Relaxed structures from a DFT study of an adatom of O on free-standing monolayer PdSe2 (pentagonal)

They can include metastable forms and reference structures, such as a clean host or a free molecule. Learned potentials proposed many of the starting structures, and made any amorphous part.

A slab (OPd24Se48, charge -2), relaxed in rev-vdW-DF2:
73
Lattice="17.0348 11.7633 0 -17.0348 11.7633 0 0 0 18" pbc="T T F"
Se -1.288 1.425 7.026
Se -2.882 4.355 6.994
Se -1.23 7.303 7.015
Se -6.946 7.302 7.106
Se 2.834 10.224 7.135
Se -2.857 10.261 7.059
Se -6.935 13.195 7.135
Se 8.481 16.111 7.14
Se 4.433 7.265 7.166
Se 10.14 7.301 7.202
Se -8.567 10.232 7.165
Se 8.54 10.236 7.187
Se -1.225 13.203 7.16
Se 4.438 13.179 7.2
Se 10.136 13.151 7.198
Se -8.532 16.118 7.187
Se 2.776 4.283 7.256
Se -12.675 13.149 7.277
Se 2.82 16.12 7.295
Se -2.799 16.163 7.275
Se 14.446 10.325 7.435
Se 4.382 19.068 7.377
Se -1.179 19.091 7.479
Se -14.297 10.158 7.559
Pd -0.689 3.666 7.814
Pd -3.463 6.602 7.774
Pd -0.641 9.534 7.827
Pd -9.141 6.585 7.945
Pd 2.195 6.568 7.913
Pd 7.897 6.592 7.948
Pd -6.314 9.542 7.862
Pd 5.051 9.514 7.919
Pd 2.215 12.449 7.946
Pd -9.149 12.473 7.941
Pd -3.461 12.482 7.879
Pd -6.301 15.421 7.942
Pd 10.722 15.419 7.877
Pd 5.027 3.629 7.996
Pd 10.771 9.544 7.966
Pd 7.9 12.465 7.951
Pd 13.586 12.525 7.989
Pd 5.06 15.4 8.002
Pd -11.986 9.526 8.123
Pd -0.604 15.393 8.055
Pd -3.442 18.373 8.071
Pd -14.875 12.422 8.236
Pd 2.213 18.312 8.223
Pd -0.527 21.278 8.485
Se -4.061 3.02 8.627
Se -5.659 5.893 8.595
Se -0.061 5.891 8.603
Se -4.075 8.838 8.586
Se 1.562 8.809 8.632
Se -5.685 11.768 8.634
Se 5.666 5.883 8.715
Se 7.277 8.827 8.7
Se -0.025 11.742 8.666
Se 5.673 11.746 8.707
Se -9.764 14.706 8.722
Se -4.085 14.696 8.712
Se 7.304 14.705 8.716
Se -5.694 17.653 8.749
Se 1.429 2.927 8.768
Se -9.716 8.822 8.758
Se -11.359 11.791 8.779
Se 11.381 11.777 8.767
Se 1.618 14.657 8.795
Se 5.706 17.624 8.797
Se -4.046 20.636 8.778
Se -0.018 17.583 8.961
Se 1.68 20.489 9.19
Se -16.884 11.666 9.53
O -16.164 11.233 11.006
